Relaxed structures: Fd-3m Ge(111) on Fm-3m K2O(111)

4 cells of Ge(111) on 3 of K2O(111), with [1-10] along [1-21]; the film is strained by −3.1% and −3.1% in the plane and +1.8% along its normal. The learned potential PET-MAD placed the film on the substrate, for up to three pairs of terminations. DFT then relaxed up to 6 Å on each side of the interface, with the rest of the substrate held and the rest of the film rigid, and the same atoms of each slab alone.

The interface (Ge56H4K30O15), relaxed in r2SCAN+rVV10:
105
Lattice="0 7.7545 0 -6.7156 -3.8772 0 0 0 56" pbc="T T F"
K -6.714 1.284 6.861
K -2.237 1.284 6.861
K -4.475 5.161 6.861
O -4.477 2.579 7.908
O 0 2.579 7.908
O -2.238 6.456 7.908
K -4.474 -0.004 8.815
K -6.713 3.873 8.815
K -2.235 3.873 8.815
K -4.479 2.581 10.64
K -0.002 2.581 10.64
K -2.241 6.459 10.64
O -4.474 -0.002 11.554
O -6.713 3.875 11.554
O -2.236 3.875 11.554
K -4.477 -2.585 12.45
K -2.239 1.292 12.45
K 0 5.17 12.45
K -4.477 0 14.277
K 0 0 14.277
K -2.239 3.877 14.277
O -4.477 -2.585 15.191
O -2.239 1.292 15.191
O 0 5.17 15.191
K -2.239 -1.292 16.105
K -4.477 2.585 16.105
K 0 2.585 16.105
K -4.477 -2.585 17.933
K -2.239 1.292 17.933
K 0 5.17 17.933
O -2.245 -1.295 18.81
O -4.483 2.58 18.81
O -0.001 2.585 18.79
K -4.449 0.013 19.771
K -2.28 3.885 19.768
K -0.011 7.719 19.764
K -0.014 2.583 21.54
K -4.509 2.552 21.749
K -2.265 -1.3 21.75
O -4.524 -0.03 22.409
O -0.057 0.052 22.364
O -2.233 3.806 22.373
K -4.67 -2.562 23.654
K -0.076 4.952 23.711
K -2.098 1.374 23.779
Ge -6.391 -1.199 26.486
Ge -6.348 2.871 26.519
Ge -3.065 4.67 26.539
Ge -3.073 0.796 27.417
Ge -5.46 0.825 27.591
Ge -1.844 2.854 27.644
Ge -1.827 6.516 27.616
Ge -5.246 -3.016 27.679
Ge -5.287 0.817 30.083
Ge -1.931 2.746 30.116
Ge -5.28 4.7 30.095
Ge -1.927 6.639 30.102
Ge -4.168 -1.118 30.986
Ge -0.796 0.816 30.991
Ge -4.175 2.759 30.983
Ge -0.808 4.695 30.987
Ge -4.162 -1.118 33.429
Ge -0.804 0.821 33.429
Ge -4.162 2.759 33.429
Ge -0.804 4.698 33.429
Ge -6.4 -1.118 34.306
Ge -3.043 0.821 34.306
Ge -6.4 2.759 34.306
Ge -3.043 4.698 34.306
Ge -6.4 -1.118 36.755
Ge -3.043 0.821 36.755
Ge -6.4 2.759 36.755
Ge -3.043 4.698 36.755
Ge -5.281 0.821 37.632
Ge -1.923 2.759 37.632
Ge -5.281 4.698 37.632
Ge -1.923 6.637 37.632
Ge -5.281 0.821 40.081
Ge -1.923 2.759 40.081
Ge -5.281 4.698 40.081
Ge -1.923 6.636 40.081
Ge -4.162 -1.118 40.958
Ge -0.804 0.821 40.958
Ge -4.162 2.759 40.958
Ge -0.804 4.698 40.958
Ge -4.162 -1.123 43.405
Ge -0.804 0.816 43.405
Ge -4.162 2.755 43.405
Ge -0.804 4.693 43.405
Ge -6.399 -1.124 44.282
Ge -3.042 0.814 44.282
Ge -6.399 2.753 44.282
Ge -3.042 4.692 44.282
Ge -6.4 -1.124 46.723
Ge -3.043 0.815 46.723
Ge -6.4 2.753 46.723
Ge -3.043 4.692 46.723
Ge -5.281 0.814 47.564
Ge -1.923 2.753 47.564
Ge -5.281 4.691 47.564
Ge -1.923 6.63 47.564
H -5.279 0.815 49.104
H -1.921 2.753 49.104
H -5.279 4.692 49.104
H -1.921 6.631 49.104

The strained slab of Fd-3m Ge(111) alone (Ge56H4), relaxed in r2SCAN+rVV10:
60
Lattice="0 7.7545 0 -6.7156 -3.8772 0 0 0 35.84" pbc="T T F"
Ge -3.103 0.797 6.546
Ge -3.102 4.675 6.546
Ge -6.59 -1.148 7.61
Ge -6.59 2.729 7.61
Ge -2.249 -1.147 7.799
Ge -5.209 0.786 7.835
Ge -2.25 2.73 7.798
Ge -5.209 4.664 7.834
Ge -5.314 0.808 10.333
Ge -1.947 2.74 10.271
Ge -5.314 4.685 10.332
Ge -1.948 6.617 10.272
Ge -4.182 -1.136 11.193
Ge -0.85 0.798 11.177
Ge -4.181 2.742 11.193
Ge -0.85 4.675 11.177
Ge -4.2 -1.14 13.627
Ge -0.843 0.799 13.627
Ge -4.2 2.737 13.627
Ge -0.843 4.676 13.627
Ge -6.439 -1.14 14.504
Ge -3.081 0.798 14.504
Ge -6.439 2.737 14.504
Ge -3.081 4.676 14.504
Ge -6.439 -1.14 16.953
Ge -3.081 0.799 16.953
Ge -6.439 2.737 16.953
Ge -3.081 4.676 16.953
Ge -5.32 0.799 17.83
Ge -1.962 2.737 17.83
Ge -5.32 4.676 17.83
Ge -1.962 6.614 17.83
Ge -5.32 0.798 20.279
Ge -1.962 2.737 20.279
Ge -5.32 4.676 20.279
Ge -1.962 6.614 20.279
Ge -4.2 -1.14 21.156
Ge -0.843 0.799 21.156
Ge -4.2 2.737 21.156
Ge -0.843 4.676 21.156
Ge -4.2 -1.145 23.602
Ge -0.843 0.794 23.602
Ge -4.2 2.733 23.602
Ge -0.843 4.671 23.602
Ge -6.438 -1.146 24.48
Ge -3.08 0.792 24.48
Ge -6.438 2.731 24.48
Ge -3.08 4.669 24.48
Ge -6.439 -1.146 26.921
Ge -3.081 0.793 26.921
Ge -6.439 2.731 26.921
Ge -3.081 4.67 26.921
Ge -5.319 0.792 27.762
Ge -1.962 2.731 27.762
Ge -5.319 4.669 27.762
Ge -1.962 6.608 27.762
H -5.318 0.792 29.301
H -1.96 2.731 29.301
H -5.318 4.67 29.301
H -1.96 6.608 29.301
